Relaxed structures from a DFT study of gaseous ZnMe2(NCMe); name: (acetonitrile)dimethylzinc

They can include metastable forms and fragments. An ion may have rearranged or come apart. Learned potentials proposed many of the starting structures.

The neutral form of ZnMe2(NCMe) (4 C, 9 H, 1 N and 1 Zn atoms, singlet), relaxed in ωB97X-D3(BJ):
15
pbc="F F F"
Zn 1.525 -0.745 0.318
C 1.258 -1.373 2.153
H 1.016 -0.531 2.825
H 0.409 -2.078 2.205
H 2.14 -1.886 2.57
C 2.166 -0.277 -1.473
H 3.2 -0.607 -1.666
H 2.134 0.816 -1.628
H 1.524 -0.73 -2.249
C -2.985 1.46 -0.626
C -1.73 0.793 -0.28
N -0.744 0.27 -0.009
H -2.93 1.846 -1.654
H -3.818 0.747 -0.551
H -3.164 2.297 0.065

The cation of ZnMe2(NCMe) (4 C, 9 H, 1 N and 1 Zn atoms, charge +1, doublet), relaxed in ωB97X-D3(BJ):
15
pbc="F F F"
Zn 0.843 -0.121 -0.527
C 1.523 -1.599 0.992
H 1.501 -0.931 1.863
H 0.692 -2.309 0.884
H 2.507 -1.937 0.655
C 2.293 -0.037 -1.831
H 3.215 0.284 -1.328
H 2.014 0.688 -2.611
H 2.439 -1.032 -2.275
C -3.284 1.328 0.836
C -1.973 0.85 0.425
N -0.94 0.474 0.101
H -3.173 2.305 1.331
H -3.925 1.433 -0.052
H -3.732 0.606 1.535

The anion of ZnMe2(NCMe) (4 C, 9 H, 1 N and 1 Zn atoms, charge -1, doublet), relaxed in ωB97X-D3(BJ):
15
pbc="F F F"
Zn 0.129 -1.113 -0.198
C 1.972 -1.762 0.325
H 2.74 -1.331 -0.346
H 2.088 -2.862 0.299
H 2.23 -1.427 1.349
C -1.616 -1.987 -0.73
H -2.42 -1.723 -0.016
H -1.571 -3.091 -0.783
H -1.947 -1.62 -1.721
C -0.335 3.261 0.439
C -0.002 2.05 -0.428
N -0.014 0.877 -0.135
H -0.621 2.959 1.468
H 0.534 3.938 0.49
H -1.164 3.83 -0.013

The neutral form of ZnMe(NCMe) (3 C, 6 H, 1 N and 1 Zn atoms, doublet), relaxed in ωB97X-D3(BJ):
11
pbc="F F F"
Zn -0.616 -0.991 -0.479
C -1.53 -2.649 -0.838
H -1.196 -3.432 -0.153
H -2.61 -2.531 -0.716
H -1.34 -2.988 -1.859
C 1.444 2.464 0.858
C 0.75 1.134 0.729
N 0.241 0.623 -0.265
H 2.463 2.306 1.217
H 1.466 2.996 -0.1
H 0.928 3.07 1.606

The cation of ZnMe(NCMe) (3 C, 6 H, 1 N and 1 Zn atoms, charge +1, singlet), relaxed in ωB97X-D3(BJ):
11
pbc="F F F"
Zn -0.43 -1.251 -0.472
C -1.01 -2.957 -1.109
H -1.955 -2.848 -1.642
H -0.26 -3.37 -1.785
H -1.148 -3.636 -0.266
C 0.952 2.786 1.046
C 0.509 1.494 0.559
N 0.158 0.475 0.174
H 1.753 2.635 1.773
H 1.32 3.377 0.204
H 0.111 3.296 1.519

The anion of ZnMe(NCMe) (3 C, 6 H, 1 N and 1 Zn atoms, charge -1, singlet), relaxed in ωB97X-D3(BJ):
11
pbc="F F F"
Zn 0.049 -1.428 -2.175
C -1.444 -0.005 -1.527
H -1.942 -0.301 -0.59
H -1.045 1.013 -1.392
H -2.221 0.05 -2.305
C 0.869 0.012 0.915
C 1.566 0.308 2.165
N 2.112 0.543 3.149
H 1.385 -0.775 0.359
H -0.15 -0.318 1.114
H 0.82 0.901 0.287
